Relaxed structures from a DFT study of SiMe3(NHSiMe3) adsorbed on bare NiSi(010), in the setting Pnma, whose b is the shortest axis

They can include metastable forms and reference structures, such as a clean host or a free molecule. Learned potentials proposed many of the starting structures, and made any amorphous part.

A slab (C6H19NNi80Si82), relaxed in vdW-DF2 with the first 64 atoms held:
188
Lattice="15.6532 0 0 -1.345 15.5953 0 0 0 32.2276" pbc="T T F"
Si 0.997 0.367 5.198
Si 8.824 0.367 5.198
Si 4.193 1.025 5.198
Si 12.02 1.025 5.198
Ni 6.532 1.247 5.198
Ni 14.358 1.247 5.198
Ni 1.017 2.715 5.198
Ni 8.843 2.715 5.198
Si 4.574 4.266 5.198
Si 12.401 4.266 5.198
Si -0.056 4.923 5.198
Si 7.77 4.923 5.198
Ni 2.282 5.145 5.198
Ni 10.109 5.145 5.198
Ni 4.594 6.615 5.198
Ni 12.42 6.615 5.198
Si 0.324 8.164 5.198
Si 8.151 8.164 5.198
Si 3.52 8.823 5.198
Si 11.347 8.823 5.198
Ni 5.859 9.043 5.198
Ni 13.686 9.043 5.198
Ni 0.344 10.514 5.198
Ni 8.17 10.514 5.198
Si 3.902 12.063 5.198
Si 11.729 12.063 5.198
Si -0.729 12.722 5.198
Si 7.097 12.722 5.198
Ni 1.609 12.943 5.198
Ni 9.436 12.943 5.198
Ni 3.921 14.412 5.198
Ni 11.748 14.412 5.198
Ni 2.56 1.183 6.938
Ni 10.387 1.183 6.938
Ni 4.872 2.652 6.938
Ni 12.699 2.652 6.938
Si 7.211 2.873 6.938
Si 15.037 2.873 6.938
Si 2.58 3.533 6.938
Si 10.406 3.533 6.938
Ni 6.138 5.082 6.938
Ni 13.964 5.082 6.938
Ni 0.623 6.552 6.938
Ni 8.449 6.552 6.938
Si 2.961 6.773 6.938
Si 10.788 6.773 6.938
Si 6.157 7.431 6.938
Si 13.984 7.431 6.938
Ni 1.888 8.981 6.938
Ni 9.714 8.981 6.938
Ni 4.2 10.45 6.938
Ni 12.026 10.45 6.938
Si 6.538 10.672 6.938
Si 14.365 10.672 6.938
Si 1.908 11.33 6.938
Si 9.734 11.33 6.938
Ni 5.465 12.88 6.938
Ni 13.291 12.88 6.938
Ni -0.05 14.349 6.938
Ni 7.776 14.349 6.938
Si 2.288 14.57 6.938
Si 10.115 14.57 6.938
Si 5.484 15.229 6.938
Si 13.311 15.229 6.938
Si 8.834 0.415 8.63
Si 12.073 1.031 8.626
Si 12.398 4.314 8.636
Si -0.008 4.935 8.64
Si 0.315 8.214 8.625
Si 8.166 8.198 8.642
Si 3.566 8.815 8.625
Si 11.381 8.841 8.646
Ni 5.887 9.015 8.65
Ni 8.162 10.522 8.65
Si 3.898 12.131 8.62
Si 11.743 12.098 8.643
Si -0.693 12.746 8.647
Si 7.157 12.716 8.622
Si 1.022 0.409 8.655
Si 4.227 1.078 8.681
Ni 6.544 1.229 8.676
Ni 14.386 1.22 8.662
Ni 0.992 2.733 8.671
Ni 8.805 2.74 8.665
Si 4.604 4.255 8.714
Si 7.779 4.937 8.676
Ni 2.316 5.098 8.697
Ni 10.112 5.124 8.66
Ni 4.572 6.607 8.658
Ni 12.388 6.639 8.66
Ni 13.695 9.03 8.654
Ni 0.309 10.538 8.656
Ni 1.62 12.933 8.656
Ni 9.47 12.915 8.657
Ni 11.735 14.425 8.651
Ni 3.884 14.453 8.701
Ni 10.457 1.166 10.332
Ni 14.012 5.087 10.348
Si 2.897 6.825 10.337
Ni 1.926 8.979 10.336
Ni 4.191 10.502 10.286
Si 1.932 11.277 10.35
Ni 5.546 12.848 10.336
Ni 7.795 14.387 10.325
Si 5.576 15.168 10.34
Ni 2.626 1.165 10.437
Ni 12.67 2.711 10.359
Si 7.135 2.876 10.411
Si 14.962 2.905 10.366
Si 2.632 3.479 10.437
Si 10.434 3.486 10.364
Ni 0.59 6.624 10.356
Ni 8.435 6.61 10.387
Si 10.741 6.791 10.391
Si 6.181 7.372 10.375
Si 13.992 7.399 10.379
Ni 9.776 8.973 10.386
Ni 12.004 10.512 10.391
Si 6.503 10.69 10.354
Si 14.311 10.676 10.39
Si 9.75 11.289 10.396
Ni 13.346 12.866 10.377
Ni -0.075 14.416 10.41
Si 2.224 14.601 10.418
Si 10.088 14.582 10.372
Si 13.3 15.178 10.398
Ni 6.172 5.049 10.472
Ni 4.822 2.689 10.624
Ni 2.335 5.201 11.85
Ni 3.991 14.391 11.79
Ni 6.654 1.182 11.901
Ni 14.33 1.268 11.9
Ni 8.864 2.715 11.873
Ni 0.977 2.789 11.88
Ni 10.166 5.131 11.905
Ni 12.42 6.646 11.913
Ni 4.544 6.748 11.858
Ni 13.722 9.038 11.925
Ni 5.867 9.06 11.863
Ni 0.356 10.535 11.898
Ni 8.15 10.559 11.908
Ni 1.665 12.908 11.888
Ni 9.46 12.953 11.915
Ni 11.721 14.451 11.937
Si 0.845 0.515 12.004
Si 7.909 4.842 12.043
Si 0.051 4.898 12.026
Si 3.851 12.101 12.011
Si -0.622 12.639 12.029
Si 8.834 0.406 12.076
Si 12.058 0.954 12.076
Si 12.351 4.351 12.054
Si 0.252 8.245 12.067
Si 8.062 8.275 12.053
Si 11.445 8.756 12.073
Si 3.572 8.855 12.067
Si 11.649 12.159 12.076
Si 7.181 12.672 12.057
Si 4.376 0.876 12.235
Si 4.56 4.458 12.268
N 3.694 0.975 13.845
H 2.994 1.706 13.958
H 1.45 13.413 14.441
H 4.485 14.161 14.565
Si 4.971 4.485 14.66
H 6.643 6.388 14.689
H 4.995 7.014 14.834
H 6.034 2.202 14.89
H 7.239 3.489 14.963
C 5.66 6.199 15.13
H 0.228 14.477 15.146
H 2.709 3.459 15.245
C 6.231 3.202 15.274
H 2.667 5.219 15.261
C 1.254 14.112 15.261
Si 2.504 15.53 15.292
C 4.247 14.812 15.411
C 3.276 4.349 15.521
H 5.017 15.586 15.463
H 5.771 6.236 16.22
H 1.304 13.541 16.194
H 4.321 14.204 16.319
H 6.217 3.16 16.369
H 3.407 4.34 16.608
C 3.473 0.991 16.814
H 2.479 1.446 16.759
H 4.202 1.79 16.961
H 3.49 0.355 17.705
